Relaxed crystal structures

BaYGe2 (P4/mmm), relaxed in r2SCAN:
{"group": "P4/mmm", "cell": {"a": 7.021, "c": 4.715}, "sites": [["Ba", "2e", 0, 0.5, 0.5], ["Y", "1a", 0, 0, 0], ["Y", "1d", 0.5, 0.5, 0.5], ["Ge", "4j", 0.3056, 0.3056, 0]]}

BaYGe2 (Cmcm), relaxed in r2SCAN:
{"group": "Cmcm", "cell": {"a": 4.478, "b": 15.189, "c": 6.591}, "sites": [["Ba", "4c", 0, 0.7242, 0.25], ["Y", "4c", 0, 0.4595, 0.25], ["Ge", "8f", 0, 0.0806, 0.055]]}

BaYGe2 (P21/m), relaxed in r2SCAN:
{"group": "P2_1/m", "cell": {"a": 9.57, "b": 4.059, "c": 5.989, "beta": 111.25}, "sites": [["Ba", "2e", 0.5679, 0.25, 0.2781], ["Y", "2e", 0.0652, 0.25, 0.2735], ["Ge", "2e", 0.818, 0.75, 0.1762], ["Ge", "2e", 0.2536, 0.75, 0.1289]]}

BaYGe2 (C2/m), relaxed in r2SCAN:
{"group": "C2/m", "cell": {"a": 13.636, "b": 4.423, "c": 9.022, "beta": 123.95}, "sites": [["Ba", "4i", 0.6286, 0, 0.5088], ["Y", "4i", 0.6401, 0, 0.0156], ["Ge", "4i", 0.0619, 0, 0.1717], ["Ge", "4i", 0.1016, 0, 0.7735]]}

BaYGe2 (P21/c), relaxed in r2SCAN:
{"group": "P2_1/c", "cell": {"a": 7.994, "b": 8.288, "c": 7.108, "beta": 106.51}, "sites": [["Ba", "4e", 0.559, 0.3119, 0.6987], ["Y", "4e", 0.0505, 0.3202, 0.1724], ["Ge", "4e", 0.8375, 0.0309, 0.9462], ["Ge", "4e", 0.2418, 0.052, 0.4115]]}

BaYGe2 (P21/c), no spin, relaxed in r2SCAN:
{"group": "P2_1/c", "cell": {"a": 7.995, "b": 8.289, "c": 7.106, "beta": 106.48}, "sites": [["Ba", "4e", 0.4408, 0.6881, 0.3012], ["Y", "4e", 0.0505, 0.1798, 0.6722], ["Ge", "4e", 0.1624, 0.5312, 0.5538], ["Ge", "4e", 0.2419, 0.0521, 0.4114]]}

BaYGe2 (Cmcm), relaxed in r2SCAN:
{"group": "Cmcm", "cell": {"a": 4.415, "b": 13.565, "c": 15.046}, "sites": [["Ba", "4c", 0, 0.4483, 0.25], ["Ba", "4c", 0, 0.1926, 0.25], ["Y", "8f", 0, 0.635, 0.0073], ["Ge", "8f", 0, 0.9994, 0.0852], ["Ge", "8f", 0, 0.8143, 0.114]]}

BaYGe2 (Pmmn), relaxed in r2SCAN:
{"group": "Pmmn", "origin": 2, "cell": {"a": 6.996, "b": 4.482, "c": 8.287}, "sites": [["Ba", "2b", 0.25, 0.75, 0.4895], ["Y", "2b", 0.25, 0.75, 0.0108], ["Ge", "4f", 0.077, 0.25, 0.2111]]}

BaYGe2 (P21/c), relaxed in r2SCAN:
{"group": "P2_1/a", "cell": {"a": 13.398, "b": 4.307, "c": 39.323, "beta": 88.65}, "sites": [["Ba", "4e", 0.3799, 0.5692, 0.2566], ["Ba", "4e", 0.148, 0.0705, 0.2601], ["Ba", "4e", 0.4761, 0.6843, 0.3624], ["Ba", "4e", 0.238, 0.1975, 0.3996], ["Ba", "4e", 0.6158, 0.7537, 0.484], ["Y", "4e", 0.133, 0.5008, 0.9976], ["Y", "4e", 0.0369, 0.5002, 0.0822], ["Y", "4e", 0.3035, 0.5023, 0.0781], ["Y", "4e", 0.2065, 0.5073, 0.1643], ["Y", "4e", 0.477, 0.5046, 0.16], ["Ge", "4e", 0.988, -0.0001, 0.0339], ["Ge", "4e", 0.1848, 0.0013, 0.0463], ["Ge", "4e", 0.1583, 0.0031, 0.1151], ["Ge", "4e", 0.3536, 0.0046, 0.1273], ["Ge", "4e", 0.3371, 0.0152, 0.1933], ["Ge", "4e", 0.5243, 0.0041, 0.2089], ["Ge", "4e", 0.3259, 0.1234, 0.3199], ["Ge", "4e", 0.2138, 0.6238, 0.3286], ["Ge", "4e", 0.4833, 0.2223, 0.4331], ["Ge", "4e", 0.376, 0.7216, 0.4478]]}

BaYGe2 (Cmcm), relaxed in r2SCAN:
{"group": "Cmcm", "cell": {"a": 4.444, "b": 15.363, "c": 19.849}, "sites": [["Ba", "4c", 0, 0.919, 0.25], ["Ba", "8f", 0, 0.4709, 0.0844], ["Y", "4c", 0, 0.6546, 0.25], ["Y", "8f", 0, 0.7326, 0.0788], ["Ge", "8f", 0, 0.276, 0.1846], ["Ge", "8f", 0, 0.1153, 0.1488], ["Ge", "8f", 0, 0.1305, 0.0217]]}

KYGe2 (Cmcm), no spin, relaxed in r2SCAN:
{"group": "Cmcm", "cell": {"a": 4.356, "b": 15.347, "c": 6.604}, "sites": [["K", "4c", 0, 0.7286, 0.25], ["Y", "4c", 0, 0.4676, 0.25], ["Ge", "8f", 0, 0.0805, 0.0533]]}

KYGe2 (Cmcm), no spin, relaxed in r2SCAN:
{"group": "Cmcm", "cell": {"a": 4.38, "b": 13.583, "c": 15.32}, "sites": [["K", "4c", 0, 0.4412, 0.25], ["K", "4c", 0, 0.1895, 0.25], ["Y", "8f", 0, 0.6329, 0.0121], ["Ge", "8f", 0, 0.9945, 0.0835], ["Ge", "8f", 0, 0.8156, 0.1076]]}

BaYGe2 (Pmmn), relaxed in r2SCAN:
{"group": "Pmmn", "origin": 2, "cell": {"a": 4.534, "b": 4.059, "c": 12.088}, "sites": [["Y", "2a", 0.25, 0.25, 0.1003], ["Ge", "2a", 0.25, 0.25, 0.8582], ["Ge", "2b", 0.25, 0.75, 0.7218], ["Ba", "2b", 0.25, 0.75, 0.3746]]}
